Relaxed structures from a DFT study of gaseous SnCl3(NHMe); name: trichloro(methylamido)tin

They can include metastable forms and fragments. An ion may have rearranged or come apart. Learned potentials proposed many of the starting structures.

The neutral form of SnCl3(NHMe) (1 C, 3 Cl, 4 H, 1 N and 1 Sn atoms, singlet), relaxed in ωB97X-D3(BJ):
10
pbc="F F F"
Sn 0.814 1.136 -0.292
Cl 0.36 3.105 -1.358
Cl 1.438 1.622 1.867
Cl 2.608 0.097 -1.256
C -0.717 -1.323 0.31
N -0.762 -0.056 -0.426
H 0.213 -1.846 0.073
H -1.541 -1.962 -0.019
H -0.778 -1.208 1.398
H -1.635 0.437 -0.298

The cation of SnCl3(NHMe) (1 C, 3 Cl, 4 H, 1 N and 1 Sn atoms, charge +1, doublet), relaxed in ωB97X-D3(BJ):
10
pbc="F F F"
Sn 0.711 -0.116 -1.53
Cl -0.318 1.098 -3.114
Cl 0.234 -2.311 -1.453
Cl 2.84 0.434 -1.075
C -0.575 -0.184 1.415
N -0.297 0.582 0.246
H -0.084 0.295 2.278
H -1.654 -0.136 1.629
H -0.248 -1.215 1.306
H -0.609 1.554 0.297

The anion of SnCl3(NHMe) (1 C, 3 Cl, 4 H, 1 N and 1 Sn atoms, charge -1, doublet), relaxed in ωB97X-D3(BJ):
10
pbc="F F F"
Sn 0.482 1.405 -0.71
Cl -1.556 2.66 -1.488
Cl 0.694 2.146 1.587
Cl 2.696 0.286 -1.034
C -0.142 -1.315 0.45
N -0.583 -0.317 -0.513
H 0.909 -1.552 0.265
H -0.714 -2.245 0.331
H -0.227 -0.992 1.498
H -1.559 -0.076 -0.386

The neutral form of SnCl2(NHMe) (1 C, 2 Cl, 4 H, 1 N and 1 Sn atoms, doublet), relaxed in ωB97X-D3(BJ):
9
pbc="F F F"
Sn 0.804 -0.63 1.439
Cl 0.65 0.623 3.405
Cl -0.886 -2.243 1.521
C -0.245 0.127 -1.318
N 0.123 0.635 0
H 0.609 -0.031 -1.986
H -0.779 -0.818 -1.206
H -0.925 0.838 -1.798
H 0.65 1.499 -0.057

The cation of SnCl2(NHMe) (1 C, 2 Cl, 4 H, 1 N and 1 Sn atoms, charge +1, singlet), relaxed in ωB97X-D3(BJ):
9
pbc="F F F"
Sn 0.988 1.082 0.691
Cl 2.313 1.54 -1.038
Cl 1.355 2.103 2.634
C -0.744 -0.906 -0.77
N -0.429 -0.181 0.473
H -0.045 -0.622 -1.557
H -1.755 -0.66 -1.097
H -0.66 -1.981 -0.603
H -1.022 -0.376 1.269

The anion of SnCl2(NHMe) (1 C, 2 Cl, 4 H, 1 N and 1 Sn atoms, charge -1, singlet), relaxed in ωB97X-D3(BJ):
9
pbc="F F F"
Sn 0.79 -0.912 1.432
Cl 0.832 0.891 3.122
Cl -1.66 -1.43 1.609
C -0.051 0.019 -1.316
N 0.59 0.484 -0.098
H 0.073 0.735 -2.143
H 0.42 -0.917 -1.644
H -1.127 -0.191 -1.208
H 0.135 1.322 0.247
